Relaxed structures: Pd(111) on Mo-ended MoC(0001) (tungsten carbide structure)

The metal film is strained to fit the substrate, and the learned potential PET-MAD placed it. DFT then relaxed the substrate's upper half and the film's two nearest planes, with the rest of the film rigid.

The substrate's slab alone (36 C and 36 Mo atoms), relaxed in r2SCAN+rVV10:
72
Lattice="8.7179 5.0333 0 -8.7179 5.0333 0 0 0 26.7359" pbc="T T F"
C -1.452 0.84 5.5
C 1.454 0.84 5.5
C -5.811 3.357 5.5
C -2.905 3.357 5.5
C 0.001 3.357 5.5
C 2.907 3.357 5.5
C 5.813 3.357 5.5
C -4.358 5.873 5.5
C -1.452 5.873 5.5
C 1.454 5.873 5.5
C 4.36 5.873 5.5
C 0.001 8.39 5.5
Mo 0 0.001 6.581
Mo -4.359 2.518 6.581
Mo -1.453 2.518 6.581
Mo 1.453 2.518 6.581
Mo 4.359 2.518 6.581
Mo -5.812 5.034 6.581
Mo -2.906 5.034 6.581
Mo 0 5.034 6.581
Mo 2.906 5.034 6.581
Mo 5.812 5.034 6.581
Mo -1.453 7.551 6.581
Mo 1.453 7.551 6.581
C -1.453 0.839 8.069
C 1.453 0.839 8.069
C -5.812 3.355 8.069
C -2.906 3.356 8.069
C 0 3.356 8.069
C 2.906 3.356 8.069
C 5.812 3.355 8.069
C -4.359 5.872 8.069
C -1.453 5.872 8.069
C 1.453 5.872 8.069
C 4.359 5.872 8.069
C 0 8.389 8.069
Mo 0 0 9.436
Mo -4.359 2.517 9.436
Mo -1.453 2.517 9.436
Mo 1.453 2.517 9.436
Mo 4.359 2.517 9.436
Mo -5.812 5.034 9.436
Mo -2.906 5.034 9.436
Mo 0 5.034 9.436
Mo 2.906 5.034 9.436
Mo 5.812 5.034 9.436
Mo -1.453 7.55 9.435
Mo 1.453 7.55 9.435
C -1.453 0.839 10.896
C 1.453 0.839 10.896
C -5.812 3.356 10.896
C -2.906 3.356 10.896
C 0 3.356 10.896
C 2.906 3.356 10.896
C 5.812 3.356 10.896
C -4.359 5.872 10.896
C -1.453 5.872 10.896
C 1.453 5.872 10.896
C 4.359 5.872 10.896
C 0 8.389 10.896
Mo 0 0 12.219
Mo -4.359 2.517 12.219
Mo -1.453 2.517 12.219
Mo 1.453 2.517 12.219
Mo 4.359 2.517 12.219
Mo -5.812 5.034 12.219
Mo -2.906 5.034 12.219
Mo 0 5.034 12.219
Mo 2.906 5.034 12.219
Mo 5.812 5.034 12.219
Mo -1.453 7.55 12.219
Mo 1.453 7.55 12.219

The strained film alone (52 Pd atoms), relaxed in r2SCAN+rVV10:
52
Lattice="8.7179 5.0333 0 -8.7179 5.0333 0 0 0 26.7359" pbc="T T F"
Pd -0.101 2.037 14.613
Pd -2.783 2.811 14.613
Pd 4.593 3.198 14.613
Pd -5.466 3.586 14.613
Pd 1.911 3.973 14.613
Pd -0.772 4.747 14.613
Pd 6.605 5.134 14.613
Pd -3.454 5.521 14.613
Pd 3.922 5.909 14.613
Pd -6.137 6.296 14.613
Pd 1.24 6.683 14.613
Pd -1.442 7.457 14.613
Pd 0.569 9.393 14.613
Pd 1.016 0.875 16.849
Pd -1.666 1.65 16.849
Pd 3.028 2.811 16.849
Pd 0.346 3.585 16.849
Pd -2.337 4.36 16.849
Pd 5.04 4.747 16.849
Pd -5.019 5.134 16.849
Pd 2.357 5.521 16.849
Pd -0.325 6.296 16.849
Pd -3.007 7.07 16.849
Pd 4.369 7.457 16.849
Pd 1.687 8.232 16.849
Pd -0.996 9.006 16.849
Pd -0.548 0.488 19.048
Pd 1.464 2.424 19.048
Pd -1.219 3.198 19.048
Pd 6.158 3.585 19.048
Pd -3.901 3.973 19.048
Pd 3.475 4.36 19.048
Pd -6.584 4.747 19.048
Pd 0.793 5.134 19.048
Pd -1.89 5.908 19.048
Pd 5.487 6.296 19.048
Pd -4.572 6.683 19.048
Pd 2.805 7.07 19.048
Pd 0.122 7.844 19.048
Pd -0.101 2.037 21.295
Pd -2.784 2.811 21.295
Pd 4.593 3.198 21.295
Pd -5.466 3.585 21.295
Pd 1.91 3.973 21.295
Pd -0.772 4.747 21.295
Pd 6.605 5.134 21.295
Pd -3.454 5.521 21.295
Pd 3.922 5.908 21.295
Pd -6.137 6.296 21.295
Pd 1.24 6.683 21.295
Pd -1.442 7.457 21.295
Pd 0.569 9.393 21.295
